Relaxed structures from a DFT study of C2 adsorbed on Si-terminated NiSi2(111)

They can include metastable forms and reference structures, such as a clean host or a free molecule. Learned potentials proposed many of the starting structures, and made any amorphous part.

A slab (C2Ni36Si72), relaxed in rev-vdW-DF2 with the first 54 atoms held:
110
Lattice="11.5344 0 0 -5.7672 9.9891 0 0 0 25" pbc="T T F"
Si 0 2.22 6
Si 3.845 2.22 6
Si 7.69 2.22 6
Si -1.922 5.55 6
Si 1.922 5.55 6
Si 5.767 5.55 6
Si -3.845 8.879 6
Si 0 8.879 6
Si 3.845 8.879 6
Ni 1.922 1.11 6.785
Ni 5.767 1.11 6.785
Ni 9.612 1.11 6.785
Ni 0 4.44 6.785
Ni 3.845 4.44 6.785
Ni 7.69 4.44 6.785
Ni -1.922 7.769 6.785
Ni 1.922 7.769 6.785
Ni 5.767 7.769 6.785
Si 0 0 7.57
Si 3.845 0 7.57
Si 7.69 0 7.57
Si -1.922 3.33 7.57
Si 1.922 3.33 7.57
Si 5.767 3.33 7.57
Si -3.845 6.659 7.57
Si 0 6.659 7.57
Si 3.845 6.659 7.57
Si 1.922 1.11 9.139
Si 5.767 1.11 9.139
Si 9.612 1.11 9.139
Si 0 4.44 9.139
Si 3.845 4.44 9.139
Si 7.69 4.44 9.139
Si -1.922 7.769 9.139
Si 1.922 7.769 9.139
Si 5.767 7.769 9.139
Ni 0 0 9.924
Ni 3.845 0 9.924
Ni 7.69 0 9.924
Ni -1.922 3.33 9.924
Ni 1.922 3.33 9.924
Ni 5.767 3.33 9.924
Ni -3.845 6.659 9.924
Ni 0 6.659 9.924
Ni 3.845 6.659 9.924
Si 0 2.22 10.709
Si 3.845 2.22 10.709
Si 7.69 2.22 10.709
Si -1.922 5.55 10.709
Si 1.922 5.55 10.709
Si 5.767 5.55 10.709
Si -3.845 8.879 10.709
Si 0 8.879 10.709
Si 3.845 8.879 10.709
Si -1.891 3.311 12.269
Si 1.96 3.308 12.269
Si 5.796 3.312 12.281
Si -3.811 6.64 12.278
Si 0.032 6.641 12.269
Si 3.881 6.634 12.273
Si -5.727 9.97 12.273
Si -1.892 9.973 12.281
Si 1.955 9.97 12.264
Ni 0.036 2.203 13.047
Ni 1.955 5.527 13.047
Ni 3.882 8.857 13.045
Ni 3.875 2.203 13.085
Ni 7.728 2.193 13.064
Ni -1.887 5.529 13.064
Ni 5.804 5.532 13.082
Ni -3.811 8.856 13.082
Ni 0.042 8.859 13.064
Si 9.655 1.08 13.849
Si 0.037 4.418 13.844
Si 1.97 7.747 13.849
Si 1.953 1.087 13.874
Si 5.807 1.087 13.86
Si 3.88 4.425 13.874
Si 7.731 4.411 13.852
Si -1.876 7.747 13.852
Si 5.804 7.748 13.868
Si 0.061 2.242 15.412
Si 7.76 2.163 15.444
Si -1.874 5.522 15.438
Si 1.934 5.486 15.412
Si 0.085 8.847 15.444
Si 3.901 8.847 15.394
Si 3.896 2.19 15.468
Si 5.823 5.503 15.466
Si -3.777 8.854 15.466
Ni 1.965 1.091 16.196
Ni 5.834 1.071 16.167
Ni 9.705 1.06 16.158
Ni 0.029 4.423 16.167
Ni 3.883 4.412 16.196
Ni 7.745 4.374 16.155
Ni 2.013 7.713 16.158
Ni 5.843 7.726 16.154
Ni -1.838 7.754 16.155
Si -1.862 3.273 16.892
Si 1.955 3.311 16.926
Si 5.817 3.289 16.904
Si -3.706 6.579 16.903
Si 0.079 6.636 16.892
Si 1.998 9.945 16.907
Si -1.863 9.966 16.904
Si 0.086 0.042 16.963
Si 3.851 6.564 16.963
C 4.905 7.532 18.13
C 5.542 8.634 18.13

A slab (C2Ni36Si72), relaxed in rev-vdW-DF2 with the first 54 atoms held:
110
Lattice="11.5344 0 0 -5.7672 9.9891 0 0 0 25" pbc="T T F"
Si 0 2.22 6
Si 3.845 2.22 6
Si 7.69 2.22 6
Si -1.922 5.55 6
Si 1.922 5.55 6
Si 5.767 5.55 6
Si -3.845 8.879 6
Si 0 8.879 6
Si 3.845 8.879 6
Ni 1.922 1.11 6.785
Ni 5.767 1.11 6.785
Ni 9.612 1.11 6.785
Ni 0 4.44 6.785
Ni 3.845 4.44 6.785
Ni 7.69 4.44 6.785
Ni -1.922 7.769 6.785
Ni 1.922 7.769 6.785
Ni 5.767 7.769 6.785
Si 0 0 7.57
Si 3.845 0 7.57
Si 7.69 0 7.57
Si -1.922 3.33 7.57
Si 1.922 3.33 7.57
Si 5.767 3.33 7.57
Si -3.845 6.659 7.57
Si 0 6.659 7.57
Si 3.845 6.659 7.57
Si 1.922 1.11 9.139
Si 5.767 1.11 9.139
Si 9.612 1.11 9.139
Si 0 4.44 9.139
Si 3.845 4.44 9.139
Si 7.69 4.44 9.139
Si -1.922 7.769 9.139
Si 1.922 7.769 9.139
Si 5.767 7.769 9.139
Ni 0 0 9.924
Ni 3.845 0 9.924
Ni 7.69 0 9.924
Ni -1.922 3.33 9.924
Ni 1.922 3.33 9.924
Ni 5.767 3.33 9.924
Ni -3.845 6.659 9.924
Ni 0 6.659 9.924
Ni 3.845 6.659 9.924
Si 0 2.22 10.709
Si 3.845 2.22 10.709
Si 7.69 2.22 10.709
Si -1.922 5.55 10.709
Si 1.922 5.55 10.709
Si 5.767 5.55 10.709
Si -3.845 8.879 10.709
Si 0 8.879 10.709
Si 3.845 8.879 10.709
Si -1.886 3.317 12.271
Si 1.954 3.313 12.271
Si 5.795 3.317 12.271
Si -3.811 6.639 12.277
Si 0.034 6.638 12.282
Si 3.877 6.636 12.28
Si -5.736 9.968 12.27
Si -1.889 9.968 12.268
Si 1.955 9.97 12.263
Ni 0.035 2.197 13.049
Ni 3.878 2.197 13.048
Ni 7.724 2.204 13.044
Ni -1.889 5.528 13.081
Ni 1.958 5.521 13.085
Ni 5.807 5.529 13.081
Ni -3.809 8.857 13.061
Ni 0.041 8.866 13.063
Ni 3.874 8.863 13.062
Si 1.96 1.087 13.842
Si 9.643 1.095 13.848
Si 5.811 1.097 13.851
Si 0.033 4.411 13.876
Si 3.888 4.412 13.877
Si 7.728 4.417 13.871
Si 1.959 7.749 13.859
Si -1.88 7.755 13.851
Si 5.8 7.756 13.852
Si 0.106 2.174 15.413
Si 3.852 2.174 15.411
Si 7.744 2.195 15.393
Si -3.79 8.841 15.435
Si 0.071 8.879 15.443
Si 3.884 8.877 15.443
Si -1.854 5.531 15.467
Si 1.979 5.519 15.471
Si 5.812 5.532 15.467
Ni 1.979 1.051 16.164
Ni 5.821 1.125 16.16
Ni 9.672 1.124 16.156
Ni 0.062 4.395 16.196
Ni 3.897 4.394 16.196
Ni 7.745 4.435 16.154
Ni -1.835 7.761 16.151
Ni 1.978 7.755 16.166
Ni 5.792 7.761 16.154
Si 1.979 3.276 16.93
Si 0.064 6.632 16.909
Si 3.891 6.63 16.908
Si -3.789 6.73 16.91
Si -5.731 9.98 16.886
Si -1.847 9.98 16.886
Si 1.979 9.987 16.905
Si -1.788 3.291 16.963
Si 5.743 3.29 16.967
C 7.108 3.718 18.133
C 8.381 3.72 18.131
